Relaxed structures: Fm-3m Ag(100) on R-3c Al2O3(0001)

12 cells of Ag(100) on 5 of Al2O3(0001), with [001] along [10-10]; the film is strained by +0.7% and −3.1% in the plane and +1.8% along its normal. The learned potential PET-MAD placed the film on the substrate, for up to three pairs of terminations. DFT then relaxed up to 6 Å on each side of the interface, with the rest of the substrate held and the rest of the film rigid, and the same atoms of each slab alone.

The interface (Ag72Al80O120), relaxed in r2SCAN+rVV10:
272
Lattice="0 8.2256 0 -11.8726 -4.1128 0 0 0 43.2" pbc="T T F"
Al -7.123 -1.37 7.449
Al -9.498 2.742 7.449
Al -4.748 2.742 7.449
Al 0.001 2.742 7.449
Al -2.374 6.855 7.449
O -11.069 -2.845 7.642
O -8.802 -1.332 7.642
O -4.053 -1.332 7.642
O -10.998 0.062 7.642
O -6.249 0.062 7.642
O -1.5 0.062 7.642
O -8.694 1.268 7.642
O -3.945 1.268 7.642
O -11.176 2.781 7.642
O -6.427 2.781 7.642
O -1.678 2.781 7.642
O -8.623 4.175 7.642
O -3.874 4.175 7.642
O -6.32 5.381 7.642
O -1.571 5.381 7.642
Al -9.498 -2.743 8.525
Al -7.123 1.37 8.525
Al -2.374 1.37 8.525
Al -4.749 5.483 8.525
Al 0 5.483 8.525
Al -9.498 0 8.788
Al -4.749 0 8.788
Al 0 0 8.788
Al -7.123 4.112 8.788
Al -2.374 4.112 8.788
O -8.02 -2.742 9.79
O -10.239 -1.463 9.788
O -5.489 -1.463 9.788
O -7.861 0.089 9.789
O -3.112 0.089 9.789
O -10.395 1.371 9.79
O -5.646 1.371 9.79
O -0.896 1.371 9.79
O -7.864 2.649 9.788
O -3.115 2.649 9.788
O -10.235 4.202 9.789
O -5.486 4.202 9.789
O -0.737 4.202 9.789
O -3.271 5.484 9.79
O -0.74 6.762 9.788
Al -7.123 -1.372 10.663
Al -9.498 2.741 10.663
Al -4.749 2.741 10.663
Al 0 2.741 10.663
Al -2.374 6.854 10.663
Al -9.498 -2.742 11.12
Al -7.124 1.371 11.12
Al -2.375 1.371 11.12
Al -4.749 5.484 11.12
Al 0 5.484 11.12
O -11.145 -2.631 11.966
O -8.578 -1.371 11.966
O -11.145 -0.111 11.966
O -6.396 -0.111 11.966
O -1.647 -0.111 11.966
O -8.771 1.482 11.966
O -4.022 1.482 11.966
O -10.953 2.742 11.966
O -6.203 2.742 11.966
O -1.454 2.742 11.966
O -8.771 4.001 11.966
O -4.022 4.001 11.966
O -6.396 5.595 11.966
O -1.647 5.595 11.966
O -3.829 6.855 11.966
Al -9.498 0 12.804
Al -4.749 0 12.804
Al 0 0 12.804
Al -7.124 4.113 12.804
Al -2.374 4.113 12.804
Al -7.124 -1.371 13.287
Al -9.498 2.742 13.287
Al -4.749 2.742 13.287
Al 0 2.742 13.287
Al -2.374 6.855 13.287
O -10.225 -1.259 14.125
O -5.476 -1.259 14.125
O -8.044 0 14.125
O -3.295 0 14.125
O -10.225 1.26 14.125
O -5.476 1.26 14.125
O -0.727 1.259 14.125
O -7.851 2.853 14.125
O -3.102 2.853 14.125
O -10.418 4.113 14.125
O -5.669 4.113 14.125
O -0.92 4.113 14.125
O -7.851 5.372 14.125
O -3.102 5.372 14.125
O -0.727 6.966 14.125
Al -9.498 -2.742 14.963
Al -7.124 1.371 14.963
Al -2.374 1.371 14.963
Al -4.749 5.484 14.963
Al 0 5.484 14.963
Al -9.498 0 15.445
Al -4.749 0 15.445
Al 0 0 15.445
Al -7.124 4.113 15.445
Al -2.374 4.113 15.445
O -10.953 -2.742 16.283
O -8.771 -1.482 16.283
O -11.145 0.111 16.283
O -6.396 0.111 16.283
O -1.647 0.111 16.283
O -8.578 1.371 16.283
O -3.829 1.371 16.283
O -11.145 2.631 16.283
O -6.396 2.63 16.283
O -1.647 2.631 16.283
O -8.771 4.224 16.283
O -4.022 4.224 16.283
O -6.203 5.484 16.283
O -1.454 5.484 16.283
O -4.022 6.743 16.283
Al -7.124 -1.371 17.121
Al -9.498 2.742 17.121
Al -4.749 2.742 17.121
Al 0 2.742 17.121
Al -2.374 6.855 17.121
Al -9.498 -2.742 17.604
Al -7.124 1.371 17.604
Al -2.374 1.371 17.604
Al -4.749 5.484 17.604
Al 0 5.484 17.604
O -7.851 -2.631 18.442
O -10.418 -1.371 18.442
O -5.669 -1.371 18.442
O -7.851 -0.111 18.442
O -3.102 -0.111 18.442
O -10.225 1.482 18.442
O -5.476 1.482 18.442
O -0.727 1.482 18.442
O -8.044 2.742 18.442
O -3.295 2.742 18.442
O -10.225 4.001 18.442
O -5.476 4.001 18.442
O -0.727 4.001 18.442
O -3.102 5.595 18.442
O -0.92 6.855 18.442
Al -9.498 -0.001 19.276
Al -4.749 0 19.279
Al -0.001 0.001 19.277
Al -7.124 4.114 19.277
Al -2.374 4.113 19.275
Al -11.871 -1.37 19.758
Al -7.122 -1.371 19.759
Al -9.499 2.741 19.76
Al -4.749 2.742 19.76
Al -2.375 6.853 19.761
O -11.13 -2.846 20.612
O -8.77 -1.278 20.599
O -4.018 -1.278 20.619
O -10.969 0.011 20.61
O -6.217 0.004 20.619
O -1.471 0.003 20.615
O -8.758 1.274 20.617
O -4.008 1.268 20.615
O -11.139 2.831 20.632
O -6.392 2.832 20.624
O -1.647 2.834 20.602
O -8.599 4.118 20.614
O -3.85 4.124 20.612
O -6.376 5.385 20.615
O -1.631 5.387 20.613
Al -9.494 -2.733 21.593
Al -7.127 1.365 21.602
Al -2.374 1.376 21.594
Al -4.745 5.483 21.602
Al -0.004 5.473 21.6
Al -9.492 -0.009 21.861
Al -4.743 0.002 21.868
Al -0.006 0.008 21.864
Al -7.13 4.115 21.864
Al -2.375 4.105 21.858
O -10.205 -1.414 22.741
O -7.915 0.083 22.741
O -3.095 2.7 22.736
O -0.806 4.205 22.747
O -7.989 5.437 22.741
O -5.431 -1.405 22.787
O -3.165 0.089 22.766
O -10.365 1.298 22.784
O -5.623 1.308 22.783
O -0.875 1.32 22.756
O -7.839 2.706 22.764
O -10.308 4.215 22.784
O -5.565 4.216 22.781
O -3.232 5.423 22.762
O -0.698 6.822 22.784
Al -11.869 -1.368 23.15
Al -7.111 -1.374 23.159
Al -9.511 2.74 23.156
Al -4.755 2.747 23.162
Al -2.373 6.847 23.186
Ag -2.319 0.816 25.235
Ag -10.23 -3.334 25.255
Ag -4.298 -1.305 25.299
Ag -10.235 0.743 25.314
Ag -6.244 0.784 25.273
Ag -6.233 4.841 25.3
Ag -2.314 4.826 25.34
Ag -0.355 6.915 25.277
Ag -8.234 -1.294 25.521
Ag -8.217 2.807 25.457
Ag -4.273 2.813 25.669
Ag -0.328 2.819 25.671
Ag -2.312 6.937 27.331
Ag -6.242 -1.3 27.411
Ag -4.277 0.702 27.448
Ag -0.328 0.693 27.429
Ag -8.24 0.766 27.443
Ag -10.232 2.822 27.366
Ag -8.24 4.858 27.44
Ag -10.197 -1.31 27.507
Ag -6.285 2.814 27.505
Ag -4.284 4.92 27.477
Ag -0.331 4.931 27.462
Ag -2.301 2.805 27.565
Ag -10.221 -3.371 29.518
Ag -8.229 -1.296 29.534
Ag -4.275 -1.294 29.528
Ag -6.265 0.747 29.524
Ag -2.301 0.733 29.525
Ag -10.216 0.769 29.521
Ag -8.259 2.808 29.535
Ag -0.313 2.812 29.55
Ag -6.266 4.878 29.529
Ag -2.298 4.891 29.531
Ag -0.325 6.928 29.519
Ag -4.292 2.807 29.552
Ag -10.219 -1.3 31.608
Ag -6.261 -1.3 31.608
Ag -8.24 0.756 31.608
Ag -4.282 0.756 31.608
Ag -0.325 0.756 31.608
Ag -10.219 2.812 31.608
Ag -6.261 2.812 31.608
Ag -2.303 2.812 31.608
Ag -8.24 4.869 31.608
Ag -4.282 4.869 31.608
Ag -0.325 4.869 31.608
Ag -2.303 6.925 31.608
Ag -10.223 -3.361 33.692
Ag -8.245 -1.305 33.692
Ag -4.287 -1.305 33.692
Ag -10.223 0.752 33.692
Ag -6.266 0.752 33.692
Ag -2.308 0.752 33.692
Ag -8.245 2.808 33.692
Ag -4.287 2.808 33.692
Ag -0.33 2.808 33.692
Ag -6.266 4.864 33.692
Ag -2.308 4.864 33.692
Ag -0.33 6.921 33.692
Ag -10.224 -1.303 35.738
Ag -6.267 -1.303 35.738
Ag -8.246 0.753 35.738
Ag -4.288 0.753 35.738
Ag -0.33 0.753 35.738
Ag -10.224 2.81 35.738
Ag -6.267 2.81 35.738
Ag -2.309 2.81 35.738
Ag -8.246 4.866 35.738
Ag -4.288 4.866 35.738
Ag -0.33 4.866 35.738
Ag -2.309 6.922 35.738

The strained slab of Fm-3m Ag(100) alone (Ag72), relaxed in r2SCAN+rVV10:
72
Lattice="0 8.2256 0 -11.8726 -4.1128 0 0 0 24" pbc="T T F"
Ag -10.219 -3.361 6.831
Ag -8.24 -1.305 6.831
Ag -4.282 -1.305 6.831
Ag -10.219 0.752 6.831
Ag -6.261 0.752 6.831
Ag -2.304 0.752 6.831
Ag -8.24 2.808 6.831
Ag -4.282 2.808 6.831
Ag -0.325 2.808 6.831
Ag -6.261 4.865 6.831
Ag -2.304 4.865 6.831
Ag -0.325 6.921 6.831
Ag -10.218 -1.306 8.877
Ag -6.26 -1.306 8.877
Ag -8.239 0.751 8.877
Ag -4.282 0.751 8.877
Ag -0.324 0.751 8.877
Ag -10.218 2.807 8.877
Ag -6.26 2.807 8.877
Ag -2.303 2.807 8.877
Ag -8.239 4.864 8.877
Ag -4.282 4.864 8.877
Ag -0.324 4.864 8.877
Ag -2.303 6.92 8.877
Ag -10.216 -3.362 10.96
Ag -8.237 -1.306 10.96
Ag -4.28 -1.306 10.96
Ag -10.216 0.751 10.96
Ag -6.258 0.751 10.96
Ag -2.301 0.751 10.96
Ag -8.237 2.807 10.96
Ag -4.28 2.807 10.96
Ag -0.322 2.807 10.96
Ag -6.258 4.864 10.96
Ag -2.301 4.864 10.96
Ag -0.322 6.92 10.96
Ag -10.214 -1.305 13.04
Ag -6.257 -1.305 13.04
Ag -8.236 0.752 13.04
Ag -4.278 0.751 13.04
Ag -0.32 0.751 13.04
Ag -10.214 2.808 13.04
Ag -6.257 2.808 13.04
Ag -2.299 2.808 13.04
Ag -8.236 4.864 13.04
Ag -4.278 4.864 13.04
Ag -0.32 4.864 13.04
Ag -2.299 6.921 13.04
Ag -10.219 -3.366 15.124
Ag -8.24 -1.309 15.124
Ag -4.283 -1.309 15.124
Ag -10.219 0.747 15.124
Ag -6.262 0.747 15.124
Ag -2.304 0.747 15.124
Ag -8.24 2.803 15.124
Ag -4.283 2.804 15.124
Ag -0.325 2.804 15.124
Ag -6.262 4.86 15.124
Ag -2.304 4.86 15.124
Ag -0.325 6.916 15.124
Ag -10.22 -1.308 17.169
Ag -6.263 -1.308 17.169
Ag -8.241 0.749 17.169
Ag -4.284 0.749 17.169
Ag -0.326 0.749 17.169
Ag -10.22 2.805 17.169
Ag -6.263 2.805 17.169
Ag -2.305 2.805 17.169
Ag -8.241 4.862 17.169
Ag -4.284 4.861 17.169
Ag -0.326 4.861 17.169
Ag -2.305 6.918 17.169
